Relaxed surfaces of MgCd2O3 (P-3m1)

Miller indices refer to the conventional cell with roughly a = 3.2 Å, c = 8.0 Å. A slab's termination, or an adsorbate's site, needn't be the most stable one. Unless it was free, the lattice is the bulk crystal's, which may come from another functional.

A (01-12) slab (8 Cd, 4 Mg and 12 O atoms), relaxed in r2SCAN:
24
Lattice="3.1969 0 0 0 9.7303 0 0 0 21.4344" pbc="T T F"
O 0 3.25 7.193
Cd 1.598 4.957 7.209
Cd 1.598 1.56 7.28
O 0 6.694 7.273
O 0 9.618 7.441
Mg 1.598 8.179 7.485
Cd 0 3.16 9.546
O 1.598 4.845 9.548
O 1.598 8.281 9.536
Mg 0 0.015 9.613
Cd 0 6.538 9.576
O 1.598 1.456 9.672
O 0 0.119 11.763
Mg 1.598 1.561 11.822
O 0 3.025 11.899
Cd 1.598 4.768 11.858
O 0 6.461 11.887
Cd 1.598 8.146 11.889
Mg 0 3.127 13.949
O 1.598 1.688 13.994
Cd 0 0.016 14.155
O 1.598 4.612 14.162
Cd 0 6.349 14.225
O 1.598 8.056 14.241

A (01-12) slab with H added as an adsorbate (16 Cd, 1 H, 8 Mg and 24 O atoms), relaxed in r2SCAN with the first 24 atoms held:
49
Lattice="6.3938 0 0 0 9.7303 0 0 0 21.4344" pbc="T T F"
O 0 3.25 5.943
O 3.197 3.25 5.943
Cd 1.598 1.56 6.03
Cd 4.795 1.56 6.03
Cd 1.598 4.957 5.959
Cd 4.795 4.957 5.959
O 0 6.694 6.023
O 3.197 6.694 6.023
Mg 1.598 8.179 6.235
Mg 4.795 8.179 6.235
O 0 9.618 6.191
O 3.197 9.618 6.191
Cd 0 3.16 8.296
Cd 3.197 3.16 8.296
O 1.598 4.845 8.298
O 4.795 4.845 8.298
Cd 0 6.538 8.326
Cd 3.197 6.538 8.326
O 1.598 8.281 8.286
O 4.795 8.281 8.286
Mg 0 0.015 8.363
Mg 3.197 0.015 8.363
O 1.598 1.456 8.422
O 4.795 1.456 8.422
O 0 0.124 10.514
O 3.197 0.124 10.514
Mg 4.795 1.534 10.559
Mg 1.599 1.55 10.566
Cd 1.599 4.773 10.558
Cd 4.796 4.766 10.615
Cd 1.599 8.144 10.64
Cd 4.795 8.148 10.617
O 0.037 3.057 10.695
O 3.161 3.057 10.695
O 0.019 6.428 10.69
O 3.178 6.427 10.69
O 4.795 1.683 12.737
Mg 3.256 3.04 12.713
Mg 6.335 3.039 12.714
O 1.598 1.646 12.751
Cd 0.02 0 12.922
Cd 3.177 0.001 12.922
O 4.797 4.608 12.945
Cd 3.266 6.423 13.008
Cd 6.325 6.423 13.008
O 1.598 7.975 13.018
O 4.795 8.146 12.983
O 1.601 4.389 13.279
H 1.599 4.481 14.241

A (01-12) slab (16 Cd, 8 Mg and 24 O atoms), relaxed in r2SCAN with the first 24 atoms held:
48
Lattice="6.3938 0 0 0 9.7303 0 0 0 21.4344" pbc="T T F"
O 0 3.25 5.943
O 3.197 3.25 5.943
Cd 1.598 1.56 6.03
Cd 4.795 1.56 6.03
Cd 1.598 4.957 5.959
Cd 4.795 4.957 5.959
O 0 6.694 6.023
O 3.197 6.694 6.023
Mg 1.598 8.179 6.235
Mg 4.795 8.179 6.235
O 0 9.618 6.191
O 3.197 9.618 6.191
Cd 0 3.16 8.296
Cd 3.197 3.16 8.296
O 1.598 4.845 8.298
O 4.795 4.845 8.298
Cd 0 6.538 8.326
Cd 3.197 6.538 8.326
O 1.598 8.281 8.286
O 4.795 8.281 8.286
Mg 0 0.015 8.363
Mg 3.197 0.015 8.363
O 1.598 1.456 8.422
O 4.795 1.456 8.422
O 3.198 0.12 10.515
O 6.393 0.12 10.515
Mg 1.599 1.559 10.572
Mg 4.795 1.559 10.576
O 0 3.026 10.648
O 3.197 3.026 10.648
Cd 1.598 4.771 10.609
Cd 4.795 4.767 10.607
O 0 6.462 10.634
O 3.197 6.462 10.634
Cd 1.598 8.149 10.639
Cd 4.795 8.145 10.639
O 1.599 1.685 12.744
O 4.796 1.694 12.744
Mg 0.001 3.129 12.695
Mg 3.197 3.13 12.695
Cd 3.198 0.019 12.908
Cd 6.393 0.019 12.907
O 1.599 4.61 12.909
O 4.796 4.617 12.913
Cd 0 6.351 12.974
Cd 3.197 6.351 12.974
O 1.598 8.053 12.989
O 4.795 8.063 12.99
